Relaxed structures from a DFT study of an O vacancy holding one H in amorphous InGaZnO4

They can include metastable forms and reference structures, such as a clean host or a free molecule. Learned potentials proposed many of the starting structures, and made any amorphous part.

A periodic cell (Ga24HIn24O95Zn24, charge +1), relaxed in HSE06:
168
Lattice="12.9591 0 0 0 12.9591 0 0 0 12.9591" pbc="T T T"
O 7.566 0.63 0.034
O 10.509 0.636 0.108
Zn 1.212 10.126 0.236
O 3.346 5.622 0.319
In 5.349 6.065 0.337
In 10.291 2.655 0.533
Zn 11.329 9.7 0.573
In 12.103 6.825 0.889
Zn 8.678 8.403 1.027
O 0.459 0.901 1.078
O 7.683 6.737 1.111
Zn 11.851 12.669 1.073
O 2.822 9.647 1.188
O 9.574 4.459 1.264
O 12.652 10.909 1.329
In 2.483 4.096 1.487
O 6.7 2.57 1.582
O 10.593 8.167 1.559
In 4.379 11.057 1.577
O 3.511 12.917 1.627
O 6.011 9.595 1.73
O 8.826 11.857 1.725
Ga 7.22 0.809 1.875
O 4.002 2.877 2.083
Zn 1.668 12.668 2.083
O 0.604 3.877 2.327
O 5.659 5.39 2.342
O 0.844 7.04 2.261
H 8.557 9.422 2.302
Ga 7.455 10.734 2.312
O 6.21 12.287 2.31
O 10.962 2.463 2.548
Ga 5.615 3.478 2.703
In 2.358 8.332 2.663
Ga 7.395 6.131 2.806
Ga 3.711 1.261 2.913
O 11.59 5.891 2.877
In 12.885 1.97 3.053
O 11.763 12.614 3.123
O 8.485 1.14 3.197
Ga 0.531 5.493 3.226
O 4.213 7.554 3.2
Zn 9.88 12.702 3.246
In 10.217 4.282 3.255
Ga 12.62 10.963 3.262
O 1.456 11.241 3.34
O 1.938 1.28 3.482
O 2.664 5.1 3.51
Zn 11.119 7.776 3.469
O 8.277 4.9 3.815
In 5.531 9.032 3.843
O 4.225 10.728 3.803
Ga 4.338 5.818 3.869
O 7.063 7.467 4.022
O 11.991 9.417 4.015
O 5.103 1.283 4.129
O 7.053 10.472 4.101
Zn 5.513 12.209 4.288
O 5.349 4.143 4.455
O 2.012 8.907 4.64
Ga 2.529 10.853 4.874
In 8.04 1.145 5.13
O 12.928 1.716 5.138
O 0.461 5.455 5.063
O 9.531 12.074 5.163
O 10.832 3.985 5.311
Zn 7.179 4.506 5.339
Ga 1.735 1.135 5.438
O 10.927 7.081 5.382
O 2.994 12.637 5.418
Zn 8.252 10.696 5.507
In 2.285 4.698 5.701
O 3.919 6.164 5.709
Ga 11.746 5.463 5.847
Ga 7.186 7.713 5.849
In 0.03 9.023 5.82
O 6.812 12.566 5.805
In 4.843 2.505 5.944
O 2.75 2.692 5.865
O 0.629 10.994 5.928
O 5.637 8.68 6.033
O 7.028 2.708 6.082
Zn 11.457 2.3 6.218
In 3.113 8.078 6.283
O 8.562 8.884 6.372
O 9.547 1.482 6.598
O 6.958 6.027 6.597
O 3.327 10.162 6.632
Ga 10.162 7.939 6.821
Ga 9.931 12.595 6.879
O 1.188 7.844 7.058
O 11.376 9.238 7.209
O 1.372 0.402 7.304
Ga 0.149 11.942 7.366
In 3.347 12.165 7.436
O 4.725 1.026 7.503
O 4.755 4.142 7.549
Ga 5.278 5.932 7.5
Ga 6.276 12.828 7.526
O 12.125 5.53 7.639
O 11.538 12.819 7.64
Zn 8.057 2.397 7.762
O 2 5.008 7.762
O 4.226 7.401 8.028
In 5.214 9.441 8.036
O 8.798 11.651 7.995
O 12.419 2.494 8.126
O 5.286 11.467 8.116
O 9.555 6.894 8.175
Zn 8.549 9.771 8.417
Zn 8.07 5.721 8.617
In 0.819 6.569 8.607
O 7.154 0.933 8.694
Zn 1.33 1.741 8.68
Ga 3.301 4.166 8.712
Ga 12.163 4.14 8.805
O 8.351 3.842 8.891
O 6.986 8.945 9.048
Zn 11.814 9.543 9.083
O 0.064 11.053 9.051
O 6.195 6.048 9.218
Zn 11.612 1.017 9.261
O 2.926 2.507 9.352
O 2.695 12.244 9.391
In 4.819 1.532 9.611
Zn 8.554 12.914 9.61
O 9.857 1.408 9.814
O 12.284 7.71 9.768
O 9.913 9.307 9.879
O 4.13 9.418 9.871
O 10.805 4.417 10.034
O 0.425 4.71 10.1
In 10.326 7.052 10.138
Ga 9.411 3.157 10.211
O 3.845 5.145 10.226
In 4.024 7.383 10.162
Ga 1.091 11.989 10.249
O 0.336 0.778 10.417
O 1.989 7.05 10.384
Zn 5.904 4.592 10.455
Zn 7.043 7.669 10.499
O 8.475 6.392 10.74
O 5.915 2.742 10.781
O 4.997 12.893 10.792
In 3.836 11.187 10.859
O 8.228 11.799 11.187
Ga 9.056 10.104 11.302
Zn 0.496 7.686 11.371
Ga 12.041 4.81 11.546
In 2.18 5.09 11.537
O 1.822 11.218 11.722
O 5.415 7.564 11.813
O 8.851 3.251 11.945
Zn 6.371 12.44 11.963
O 10.798 6.163 12.135
In 0.617 1.895 12.231
O 7.944 8.961 12.198
O 11.93 3.128 12.274
O 6.598 4.788 12.338
Zn 6.894 2.724 12.473
O 2.08 3.248 12.517
O 0.395 5.829 12.475
O 10.241 10.838 12.479
O 5.162 10.931 12.52
In 8.666 5.387 12.606
Zn 6.027 9.221 12.718
O 12.864 8.661 12.822
Ga 9.141 12.403 12.886

A periodic cell (Ga24HIn24O95Zn24, charge +1), relaxed in r2SCAN:
168
Lattice="12.9591 0 0 0 12.9591 0 0 0 12.9591" pbc="T T T"
O 7.551 0.536 0.142
Zn 8.591 8.027 0.09
O 10.463 0.583 0.248
Zn 11.389 9.859 0.18
Zn 1.244 10.13 0.245
O 3.397 5.701 0.254
In 5.447 6.186 0.458
In 10.313 2.589 0.617
In 12.114 6.861 0.96
O 10.349 8.344 0.966
O 2.857 9.632 1.144
O 0.456 0.89 1.163
O 7.69 6.767 1.223
Zn 11.852 12.671 1.18
O 9.654 4.386 1.344
O 12.633 10.877 1.269
In 2.52 4.271 1.518
O 6.666 2.606 1.571
In 4.351 11.065 1.614
O 8.935 11.436 1.622
O 6.053 9.592 1.669
O 3.447 12.912 1.65
Ga 7.087 0.857 1.919
H 10.03 8.496 1.882
O 3.955 2.904 2.068
O 0.908 7.031 2.213
Zn 1.619 12.597 2.176
O 5.422 5.383 2.326
Ga 7.352 10.811 2.258
O 0.624 3.958 2.371
O 6.17 12.285 2.415
O 10.99 2.419 2.655
Ga 5.568 3.585 2.651
In 2.332 8.402 2.687
Ga 3.66 1.311 2.875
O 11.594 5.981 2.914
O 8.491 0.957 3.11
In 12.951 2.058 3.089
Ga 8.304 6.795 3.065
O 4.168 7.644 3.234
Ga 12.54 10.767 3.208
O 11.699 12.42 3.178
Zn 9.825 12.474 3.192
In 10.289 4.276 3.342
Ga 0.534 5.577 3.288
O 1.406 11.072 3.316
O 1.92 1.228 3.527
O 2.687 5.186 3.576
Zn 10.577 7.635 3.761
In 5.583 9.017 3.834
O 4.219 10.682 3.826
O 8.44 5.062 3.858
Ga 4.427 5.905 3.857
O 11.891 9.195 3.905
O 7.409 10.084 3.92
O 5.052 1.294 4.105
O 6.846 7.275 4.146
Zn 5.149 12.309 4.436
O 5.361 4.131 4.469
O 1.947 8.845 4.696
Ga 2.413 10.776 4.943
In 8.061 1.056 5.074
O 0.492 5.494 5.127
O 12.941 1.712 5.175
Zn 7.188 4.565 5.165
O 9.457 12.082 5.168
O 10.893 3.974 5.402
O 3.017 12.567 5.389
Ga 1.745 1.121 5.472
Zn 8.155 10.705 5.504
O 11.086 7.102 5.625
In 2.346 4.696 5.686
O 6.741 12.434 5.705
O 4.016 6.176 5.755
In 12.872 8.873 5.778
In 4.891 2.54 5.92
O 2.769 2.669 5.888
Ga 7.152 7.726 5.907
O 0.57 10.893 5.9
O 7.102 2.703 5.971
Ga 11.816 5.424 5.973
O 5.652 8.774 6.068
Zn 11.474 2.267 6.258
In 3.084 8.047 6.326
O 8.567 8.856 6.425
O 9.571 1.472 6.581
O 6.978 5.998 6.634
O 3.288 10.147 6.687
Ga 9.924 12.582 6.88
Ga 10.149 7.942 6.986
O 1.154 7.848 7.114
O 11.341 9.295 7.25
O 1.359 0.334 7.284
O 4.75 0.993 7.41
Ga 0.128 11.849 7.354
Ga 5.263 5.925 7.493
In 3.356 12.171 7.457
Ga 6.326 12.779 7.471
O 4.813 4.113 7.589
Zn 8.113 2.462 7.658
O 11.523 12.75 7.676
O 2.036 5.014 7.759
O 12.136 5.478 7.767
O 8.654 11.723 7.94
O 4.237 7.391 8.084
In 5.165 9.46 8.057
O 12.439 2.444 8.168
O 5.295 11.493 8.172
O 9.534 6.832 8.298
Zn 8.495 9.816 8.342
Zn 8.036 5.641 8.366
O 7.124 1.022 8.592
In 0.823 6.545 8.645
Zn 1.366 1.665 8.704
Ga 3.315 4.141 8.711
O 8.389 3.844 8.883
Ga 12.18 4.068 8.908
O 6.967 8.938 8.985
Zn 11.79 9.517 9.13
O 0.078 10.997 9.057
Zn 11.624 0.971 9.291
O 2.965 2.468 9.331
O 6.303 6.047 9.253
O 2.663 12.285 9.402
In 4.933 1.567 9.513
Zn 8.504 0.085 9.565
O 9.876 1.437 9.806
O 12.255 7.684 9.837
O 9.866 9.343 9.762
O 4.113 9.447 9.924
O 10.796 4.456 10.115
Ga 9.408 3.165 10.246
O 0.457 4.621 10.183
O 3.89 5.136 10.207
In 10.343 6.901 10.239
In 4.017 7.399 10.223
Ga 1.06 11.97 10.258
O 0.333 0.763 10.437
O 1.987 7.022 10.396
Zn 7.024 7.647 10.387
Zn 5.901 4.621 10.5
O 5.992 2.755 10.763
O 5.009 12.954 10.759
In 3.819 11.258 10.864
Ga 9.002 10.272 11.078
O 8.168 11.958 11.107
O 8.539 6.816 11.278
Zn 0.516 7.622 11.418
In 2.231 5.056 11.548
Ga 12.105 4.751 11.67
O 1.802 11.243 11.744
O 5.452 7.59 11.815
Zn 6.356 12.486 11.945
O 8.838 3.204 11.989
O 7.754 9.357 12.037
O 10.302 10.998 12.153
In 0.682 1.855 12.285
O 11.941 3.041 12.313
O 10.851 6.06 12.262
O 6.584 4.801 12.377
Zn 6.846 2.744 12.494
O 0.452 5.817 12.54
O 2.11 3.247 12.588
Zn 5.89 9.309 12.633
O 5.091 11.044 12.555
In 8.63 5.258 12.781
O 12.88 8.645 12.836
Ga 9.119 12.356 12.881

A periodic cell (Ga24HIn24O95Zn24, charge +1), relaxed in HSE06:
168
Lattice="12.9591 0 0 0 12.9591 0 0 0 12.9591" pbc="T T T"
O 7.53 0.535 0.144
Zn 8.602 8.004 0.076
O 3.4 5.682 0.24
Zn 11.389 9.856 0.21
Zn 1.242 10.117 0.24
O 10.444 0.59 0.275
In 5.44 6.166 0.439
In 10.327 2.596 0.613
In 12.132 6.862 0.951
O 10.352 8.328 0.962
O 0.452 0.901 1.164
O 7.69 6.753 1.21
O 2.837 9.641 1.183
Zn 11.851 12.68 1.193
O 9.63 4.367 1.336
O 12.644 10.88 1.273
In 2.533 4.264 1.504
O 6.654 2.606 1.575
In 4.338 11.062 1.621
O 8.9 11.449 1.63
O 6.038 9.609 1.68
O 3.447 12.906 1.668
Ga 7.091 0.865 1.922
H 10.013 8.446 1.87
O 3.953 2.903 2.061
O 0.911 7.041 2.219
Zn 1.616 12.615 2.194
O 5.403 5.388 2.311
Ga 7.326 10.827 2.272
O 0.653 3.961 2.357
O 6.16 12.305 2.42
O 11.021 2.457 2.639
Ga 5.56 3.594 2.643
In 2.34 8.39 2.704
Ga 3.66 1.316 2.876
O 11.61 5.971 2.886
O 8.478 0.963 3.128
In 0.008 2.087 3.091
Ga 8.307 6.797 3.052
Ga 12.541 10.771 3.209
O 11.673 12.399 3.171
Zn 9.801 12.46 3.202
In 10.291 4.292 3.326
Ga 0.547 5.574 3.275
O 4.172 7.651 3.252
O 1.392 11.103 3.346
O 1.924 1.246 3.528
O 2.69 5.185 3.569
Zn 10.6 7.637 3.767
In 5.577 9.024 3.849
O 4.223 10.689 3.83
O 8.451 5.07 3.857
Ga 4.418 5.907 3.852
O 11.908 9.206 3.93
O 7.381 10.108 3.934
O 5.032 1.302 4.117
O 6.862 7.297 4.138
Zn 5.17 12.315 4.426
O 5.364 4.139 4.457
O 1.956 8.857 4.697
Ga 2.415 10.782 4.947
In 8.057 1.06 5.083
O 0.499 5.468 5.109
O 12.951 1.713 5.163
Zn 7.19 4.567 5.157
O 9.454 12.072 5.178
O 10.906 3.975 5.382
O 3.006 12.572 5.404
Ga 1.753 1.133 5.473
Zn 8.177 10.684 5.507
O 11.084 7.08 5.626
In 2.353 4.71 5.683
O 4.001 6.191 5.749
O 6.744 12.463 5.713
In 12.884 8.895 5.791
In 4.889 2.549 5.917
O 2.775 2.688 5.878
Ga 7.159 7.727 5.901
O 0.586 10.89 5.938
O 7.093 2.702 5.968
Ga 11.83 5.415 5.964
O 5.667 8.775 6.074
Zn 11.478 2.268 6.245
In 3.084 8.055 6.328
O 8.581 8.838 6.43
O 9.563 1.465 6.57
O 6.977 6.005 6.629
O 3.291 10.142 6.684
Ga 9.923 12.583 6.88
Ga 10.162 7.918 6.986
O 1.158 7.834 7.096
O 1.364 0.347 7.29
O 11.351 9.265 7.255
O 4.74 1.012 7.425
Ga 0.132 11.868 7.366
Ga 5.272 5.936 7.499
In 3.349 12.162 7.455
Ga 6.298 12.802 7.465
O 4.803 4.133 7.575
Zn 8.099 2.447 7.661
O 11.528 12.771 7.654
O 2.035 5.018 7.753
O 12.152 5.472 7.757
O 8.692 11.707 7.953
O 4.246 7.398 8.082
In 5.178 9.461 8.057
O 5.283 11.491 8.131
O 12.441 2.453 8.179
O 9.539 6.832 8.312
Zn 8.041 5.63 8.36
Zn 8.51 9.799 8.353
O 7.126 1.004 8.592
In 0.826 6.55 8.633
Zn 1.364 1.672 8.713
Ga 3.315 4.15 8.701
O 8.412 3.834 8.871
Ga 12.188 4.077 8.909
O 6.965 8.943 8.989
Zn 11.78 9.518 9.133
O 0.051 11.023 9.07
O 6.311 6.039 9.249
Zn 11.627 0.973 9.286
O 2.97 2.48 9.324
O 2.658 12.261 9.393
In 4.907 1.555 9.529
Zn 8.511 0.065 9.56
O 9.878 1.429 9.814
O 12.248 7.671 9.826
O 9.867 9.354 9.785
O 4.124 9.448 9.917
O 10.806 4.448 10.114
Ga 9.418 3.158 10.24
O 0.459 4.627 10.186
O 3.878 5.147 10.197
In 10.35 6.88 10.242
In 4.006 7.409 10.214
Ga 1.061 11.972 10.261
O 1.986 7.026 10.379
Zn 7.028 7.643 10.392
O 0.344 0.765 10.456
Zn 5.883 4.616 10.497
O 5.001 12.929 10.743
O 5.965 2.747 10.76
In 3.809 11.245 10.861
Ga 9.001 10.273 11.102
O 8.17 11.954 11.122
O 8.553 6.792 11.277
Zn 0.499 7.605 11.405
In 2.232 5.058 11.54
Ga 12.115 4.75 11.669
O 1.806 11.221 11.729
O 5.431 7.582 11.815
Zn 6.344 12.467 11.944
O 8.842 3.206 11.978
O 7.749 9.329 12.023
O 10.284 10.993 12.191
In 0.681 1.861 12.295
O 11.949 3.045 12.317
O 10.873 6.059 12.256
O 6.582 4.795 12.369
Zn 6.849 2.736 12.483
O 0.462 5.817 12.535
O 2.103 3.251 12.574
Zn 5.892 9.306 12.643
O 5.068 11.033 12.558
In 8.619 5.243 12.78
O 12.877 8.64 12.827
Ga 9.106 12.364 12.893

A periodic cell (Ga24HIn24O95Zn24, charge +1), relaxed in r2SCAN:
168
Lattice="12.9591 0 0 0 12.9591 0 0 0 12.9591" pbc="T T T"
O 7.595 0.473 0.153
O 10.485 0.625 0.193
Zn 1.276 10.156 0.218
O 3.365 5.735 0.262
Zn 11.388 9.831 0.377
In 5.416 6.197 0.455
In 10.269 2.644 0.568
Zn 8.824 8.23 0.665
In 12.101 6.922 0.9
O 0.483 0.935 1.127
Zn 11.875 12.719 1.123
O 7.675 6.794 1.186
O 2.882 9.656 1.155
O 9.602 4.461 1.272
O 10.569 8.364 1.335
O 12.707 10.962 1.263
O 6.662 2.601 1.545
In 2.51 4.28 1.52
In 4.386 11.065 1.614
O 9.007 11.442 1.643
O 3.501 12.922 1.648
O 6.164 9.59 1.747
Ga 7.118 0.872 1.908
O 3.976 2.93 2.047
Zn 1.648 12.626 2.117
O 0.905 7.015 2.171
Ga 7.399 10.885 2.226
O 5.473 5.402 2.33
O 0.618 3.952 2.371
O 6.221 12.29 2.458
O 10.965 2.464 2.595
Ga 5.594 3.6 2.649
In 2.328 8.374 2.651
Ga 3.665 1.345 2.859
O 11.56 5.998 2.863
O 8.501 0.983 3.115
In 12.917 2.046 3.061
Ga 8.248 6.725 3.063
O 11.74 12.521 3.147
Ga 0.457 5.583 3.244
O 4.183 7.64 3.175
Ga 12.577 10.857 3.195
Zn 9.868 12.53 3.221
In 10.255 4.318 3.277
O 1.442 11.139 3.321
Zn 10.573 7.813 3.428
O 1.923 1.245 3.505
O 2.715 5.18 3.554
O 8.371 5.014 3.842
Ga 4.432 5.906 3.842
H 8.291 9.311 3.807
O 4.282 10.686 3.809
In 5.551 9.011 3.861
O 11.879 9.31 3.872
O 7.678 10.068 3.93
O 5.045 1.317 4.108
O 6.848 7.348 4.168
O 5.37 4.14 4.469
Zn 5.034 12.358 4.504
O 1.932 8.849 4.657
Ga 2.369 10.776 4.955
In 8.046 1.059 5.077
O 0.485 5.522 5.081
O 12.924 1.715 5.151
Zn 7.184 4.56 5.235
O 9.415 12.118 5.161
O 10.883 4.017 5.338
Ga 1.734 1.134 5.443
O 3.037 12.569 5.378
O 11.117 7.181 5.513
In 2.328 4.709 5.639
O 4.009 6.222 5.725
In 12.815 8.871 5.721
Zn 8.058 10.812 5.747
O 6.702 12.407 5.712
In 4.867 2.564 5.927
O 2.745 2.678 5.879
Ga 11.788 5.488 5.906
O 0.556 10.895 5.886
O 7.076 2.679 5.99
Ga 7.164 7.725 5.958
O 5.775 8.926 6.06
Zn 11.458 2.327 6.213
In 2.999 8.053 6.335
O 8.564 8.896 6.412
O 9.573 1.491 6.579
O 3.269 10.153 6.648
O 6.962 6.015 6.66
Ga 10.162 7.963 6.887
Ga 9.942 12.606 6.865
O 1.082 7.87 7.1
O 11.317 9.341 7.227
O 1.357 0.327 7.256
O 4.731 1.006 7.424
Ga 0.124 11.841 7.351
Ga 5.23 5.935 7.467
In 3.333 12.161 7.459
Ga 6.282 12.8 7.485
O 4.772 4.122 7.555
Zn 8.095 2.451 7.677
O 2.042 5.045 7.712
O 12.122 5.477 7.703
O 11.515 12.718 7.707
O 8.657 11.659 7.862
O 4.221 7.449 8.02
O 12.418 2.439 8.132
In 5.194 9.456 8.07
O 9.534 6.858 8.184
O 5.27 11.49 8.167
Zn 8.554 9.756 8.39
O 7.141 0.978 8.607
Zn 8.009 5.717 8.589
In 0.803 6.533 8.626
Zn 1.326 1.682 8.66
Ga 3.283 4.144 8.691
O 8.324 3.845 8.885
Ga 12.152 4.075 8.854
O 6.984 8.973 9.069
Zn 11.851 9.515 9.084
O 0.137 11.001 9.056
O 6.141 6.087 9.235
Zn 11.599 0.988 9.289
O 2.924 2.47 9.306
O 2.708 12.325 9.417
Zn 8.499 0.006 9.57
In 4.86 1.544 9.551
O 9.835 1.41 9.798
O 12.273 7.693 9.785
O 9.915 9.296 9.804
O 4.11 9.434 9.909
O 10.783 4.408 10.072
O 0.431 4.663 10.123
In 10.32 6.991 10.147
Ga 9.365 3.159 10.225
O 3.834 5.121 10.201
In 4.05 7.371 10.182
Ga 1.098 12.006 10.258
O 0.323 0.783 10.421
O 1.999 7.049 10.364
Zn 5.855 4.629 10.484
Zn 7.036 7.662 10.471
O 5.933 2.759 10.762
O 8.444 6.394 10.779
O 5.04 12.925 10.786
In 3.858 11.227 10.877
O 8.2 11.839 11.114
Ga 9.073 10.168 11.177
Zn 0.529 7.697 11.364
In 2.184 5.107 11.544
Ga 12.031 4.81 11.596
O 1.86 11.289 11.745
O 5.459 7.612 11.822
Zn 6.403 12.462 11.946
O 8.795 3.215 11.966
O 7.955 9.075 12.143
O 10.772 6.169 12.17
O 10.348 10.955 12.23
In 0.649 1.92 12.253
O 11.918 3.113 12.298
O 6.548 4.831 12.358
Zn 6.821 2.817 12.481
O 0.38 5.863 12.472
O 2.094 3.291 12.574
O 5.188 10.975 12.571
In 8.619 5.368 12.659
Zn 6.045 9.265 12.685
O 12.933 8.714 12.792
Ga 9.179 12.348 12.876

A periodic cell (Ga24HIn24O95Zn24, charge +1), relaxed in HSE06:
168
Lattice="12.9591 0 0 0 12.9591 0 0 0 12.9591" pbc="T T T"
O 7.574 0.47 0.155
O 10.464 0.633 0.226
O 3.373 5.715 0.241
Zn 1.286 10.151 0.213
In 5.418 6.175 0.431
Zn 11.412 9.837 0.364
In 10.284 2.653 0.567
Zn 8.833 8.22 0.679
In 12.122 6.931 0.892
O 0.476 0.948 1.133
Zn 11.872 12.729 1.143
O 7.68 6.779 1.175
O 2.867 9.664 1.195
O 9.593 4.451 1.262
O 10.595 8.36 1.306
O 12.723 10.968 1.262
O 6.649 2.6 1.55
In 2.526 4.279 1.504
In 4.376 11.063 1.621
O 8.972 11.446 1.647
O 3.493 12.912 1.667
O 6.146 9.603 1.757
Ga 7.121 0.879 1.91
O 3.973 2.927 2.04
Zn 1.64 12.637 2.14
O 0.914 7.024 2.174
Ga 7.371 10.895 2.24
O 5.447 5.406 2.312
O 0.649 3.96 2.355
O 6.211 12.307 2.459
O 10.994 2.503 2.585
Ga 5.583 3.609 2.639
In 2.331 8.372 2.673
O 11.576 5.993 2.838
Ga 3.662 1.348 2.858
O 8.488 0.984 3.132
In 12.934 2.082 3.06
Ga 8.249 6.736 3.058
O 11.709 12.491 3.142
Ga 0.468 5.583 3.23
O 4.176 7.647 3.201
Ga 12.573 10.851 3.19
Zn 9.841 12.505 3.229
In 10.258 4.338 3.262
Zn 10.581 7.826 3.413
O 1.424 11.16 3.351
O 1.925 1.26 3.507
O 2.719 5.173 3.55
O 8.383 5.027 3.838
Ga 4.423 5.908 3.839
H 8.266 9.313 3.806
O 4.293 10.688 3.809
In 5.542 9.014 3.872
O 11.89 9.311 3.887
O 7.665 10.072 3.935
O 5.019 1.322 4.121
O 6.847 7.363 4.16
O 5.373 4.145 4.456
Zn 5.032 12.363 4.507
O 1.932 8.854 4.664
Ga 2.352 10.777 4.97
In 8.044 1.055 5.085
O 12.933 1.72 5.136
O 0.491 5.496 5.063
Zn 7.187 4.56 5.221
O 9.404 12.112 5.169
O 10.893 4.022 5.319
Ga 1.74 1.144 5.443
O 3.027 12.568 5.391
O 11.13 7.17 5.523
In 2.334 4.72 5.636
O 3.994 6.233 5.723
In 12.813 8.88 5.733
O 6.703 12.426 5.72
Zn 8.055 10.808 5.756
In 4.866 2.57 5.925
O 2.752 2.693 5.869
Ga 11.802 5.481 5.897
Ga 7.169 7.728 5.946
O 0.561 10.883 5.92
O 7.071 2.674 5.983
O 5.793 8.936 6.066
Zn 11.46 2.33 6.195
In 2.997 8.059 6.343
O 8.573 8.877 6.42
O 9.569 1.481 6.567
O 6.961 6.022 6.646
O 3.262 10.148 6.645
Ga 10.17 7.943 6.888
Ga 9.94 12.602 6.863
O 1.085 7.855 7.087
O 11.319 9.319 7.235
O 1.361 0.333 7.258
O 4.725 1.021 7.441
Ga 0.127 11.854 7.362
O 4.764 4.138 7.541
Ga 5.243 5.941 7.469
In 3.328 12.151 7.457
Ga 6.26 12.816 7.482
Zn 8.086 2.439 7.676
O 2.04 5.049 7.705
O 12.134 5.464 7.693
O 11.517 12.728 7.69
O 8.684 11.636 7.865
O 4.239 7.454 8.019
O 12.422 2.444 8.139
In 5.214 9.455 8.074
O 5.259 11.483 8.125
O 9.543 6.863 8.206
Zn 8.569 9.733 8.399
O 7.155 0.958 8.597
Zn 8.029 5.698 8.583
In 0.799 6.531 8.614
Zn 1.326 1.686 8.663
Ga 3.284 4.155 8.68
O 8.35 3.83 8.88
Ga 12.157 4.078 8.856
O 6.984 8.98 9.085
Zn 11.848 9.518 9.087
O 0.117 11.025 9.07
O 6.163 6.069 9.224
Zn 11.605 0.986 9.283
O 2.925 2.484 9.299
O 2.707 12.312 9.408
In 4.826 1.534 9.569
Zn 8.508 12.946 9.563
O 9.842 1.394 9.809
O 12.266 7.687 9.774
O 9.914 9.297 9.838
O 4.119 9.436 9.902
O 10.797 4.379 10.076
O 0.431 4.675 10.122
Ga 9.378 3.141 10.225
O 3.827 5.136 10.188
In 10.315 7.013 10.164
In 4.033 7.384 10.174
O 1.997 7.047 10.346
Ga 1.103 12.012 10.262
O 0.335 0.786 10.442
Zn 5.839 4.619 10.479
Zn 7.025 7.642 10.465
O 5.904 2.748 10.76
O 8.457 6.407 10.804
O 5.039 12.899 10.764
In 3.852 11.217 10.872
O 8.2 11.838 11.125
Ga 9.067 10.172 11.204
Zn 0.514 7.676 11.348
In 2.184 5.106 11.535
Ga 12.035 4.811 11.592
O 1.871 11.274 11.729
O 5.441 7.604 11.817
Zn 6.393 12.44 11.945
O 8.802 3.212 11.961
O 10.789 6.169 12.156
O 7.954 9.086 12.172
In 0.648 1.927 12.268
O 11.929 3.119 12.308
O 6.554 4.825 12.346
O 10.336 10.963 12.253
Zn 6.828 2.81 12.471
O 0.386 5.864 12.466
O 2.088 3.295 12.559
O 5.165 10.965 12.575
In 8.619 5.358 12.657
Zn 6.043 9.259 12.693
O 12.949 8.713 12.775
Ga 9.166 12.357 12.889
